Relaxed surfaces of CsBaNbSe4 (P21/m)

Miller indices refer to the conventional cell with roughly a = 7.5 Å, b = 7.4 Å, c = 10.1 Å, beta = 107.5°. A slab's termination, or an adsorbate's site, needn't be the most stable one. Unless it was free, the lattice is the bulk crystal's, which may come from another functional.

A (10-1) slab (4 Ba, 4 Cs, 4 Nb and 16 Se atoms), relaxed in r2SCAN+rVV10:
28
Lattice="7.2736 0 0 0 10.1734 0 0 0 27.1124" pbc="T T F"
Ba 5.455 8.42 8.383
Se 3.739 0.966 8.455
Se 7.171 0.966 8.455
Se 5.455 5.156 8.632
Cs 1.818 4.063 8.821
Se 1.818 7.732 8.981
Nb 1.818 10.119 9.415
Nb 5.455 5.472 11.003
Se 5.455 7.824 11.549
Se 1.818 0.353 11.785
Cs 5.455 1.267 11.849
Se 0.073 4.491 12.084
Se 3.564 4.491 12.084
Ba 1.818 7.33 12.308
Ba 5.455 5.611 14.804
Se 3.71 8.45 15.029
Se 7.201 8.45 15.029
Cs 1.818 1.5 15.263
Se 5.455 2.414 15.327
Se 1.818 5.117 15.563
Nb 1.818 7.469 16.11
Nb 5.455 2.822 17.697
Se 5.455 5.208 18.131
Cs 5.455 8.878 18.292
Se 1.818 7.785 18.481
Se 0.102 1.801 18.657
Se 3.534 1.801 18.657
Ba 1.818 4.521 18.729

A (101) slab (6 Ba, 6 Cs, 6 Nb and 24 Se atoms), relaxed in r2SCAN+rVV10:
42
Lattice="7.2736 0 0 0 14.1834 0 0 0 29.6933" pbc="T T F"
Se 5.455 10.061 8.009
Se 3.707 13.575 8.721
Se 7.204 13.575 8.721
Ba 1.818 10.761 8.891
Cs 5.455 2.713 9.576
Se 5.455 6.377 9.677
Nb 1.818 0.128 9.978
Nb 5.455 8.735 9.992
Se 1.818 2.496 10.389
Cs 1.818 6.231 10.764
Ba 5.455 12.316 11.245
Se 0.082 9.452 11.305
Se 3.554 9.452 11.305
Se 1.818 13.028 12.024
Se 5.455 1.098 12.807
Se 3.71 4.651 13.541
Se 7.2 4.651 13.541
Ba 1.818 1.763 13.603
Cs 5.455 7.963 14.25
Se 5.455 11.68 14.503
Nb 1.818 5.355 14.828
Nb 5.455 14.042 14.865
Se 1.818 7.718 15.19
Cs 1.818 11.434 15.444
Ba 5.455 3.45 16.09
Se 0.074 0.563 16.152
Se 3.563 0.563 16.152
Se 1.818 4.116 16.887
Se 5.455 6.369 17.669
Ba 1.818 7.081 18.449
Se 3.719 9.945 18.389
Se 7.191 9.945 18.389
Cs 5.455 13.167 18.929
Se 5.455 2.718 19.305
Nb 5.455 5.086 19.715
Nb 1.818 10.662 19.701
Se 1.818 13.02 20.016
Cs 1.818 2.501 20.117
Ba 5.455 8.636 20.803
Se 0.07 5.822 20.973
Se 3.567 5.822 20.973
Se 1.818 9.336 21.684

A (102) slab (8 Ba, 8 Cs, 8 Nb and 32 Se atoms), relaxed in r2SCAN+rVV10:
56
Lattice="7.2736 0 0 0 19.9651 0 0 0 30.1471" pbc="T T F"
Se 5.455 14.826 8.176
Se 3.714 18.474 8.339
Se 7.196 18.474 8.339
Cs 5.455 1.934 8.485
Ba 1.818 15.766 8.896
Se 1.818 1.891 9.215
Nb 1.818 19.473 9.401
Nb 5.455 14.057 10.43
Se 5.455 11.694 10.709
Ba 5.455 17.849 11.084
Se 3.722 4.765 11.541
Se 7.189 4.765 11.541
Se 0.082 15.064 11.541
Se 3.555 15.064 11.541
Se 1.818 18.752 11.703
Cs 5.455 8.238 11.779
Cs 1.818 11.82 11.796
Se 5.455 1.149 11.913
Ba 1.818 1.996 12.492
Se 1.818 8.147 12.475
Nb 1.818 5.75 12.584
Nb 5.455 0.426 14.205
Ba 5.455 4.208 14.346
Se 5.455 18.008 14.409
Cs 5.455 14.29 14.746
Se 1.818 4.991 14.881
Se 3.708 10.94 14.873
Se 7.202 10.94 14.873
Se 0.071 1.43 15.274
Se 3.565 1.43 15.274
Se 5.455 7.379 15.266
Cs 1.818 18.045 15.401
Se 1.818 14.327 15.738
Ba 1.818 8.162 15.801
Nb 1.818 11.944 15.942
Nb 5.455 6.62 17.564
Se 5.455 4.223 17.672
Ba 5.455 10.374 17.655
Se 1.818 11.221 18.234
Cs 5.455 0.55 18.351
Cs 1.818 4.132 18.368
Se 5.455 13.583 18.444
Se 0.085 7.605 18.606
Se 3.552 7.605 18.606
Se 3.718 17.271 18.606
Se 7.192 17.271 18.606
Ba 1.818 14.486 19.063
Se 1.818 0.676 19.439
Nb 1.818 18.278 19.717
Nb 5.455 12.862 20.747
Se 5.455 10.479 20.932
Ba 5.455 16.569 21.251
Cs 1.818 10.436 21.662
Se 0.078 13.861 21.808
Se 3.559 13.861 21.808
Se 1.818 17.51 21.971
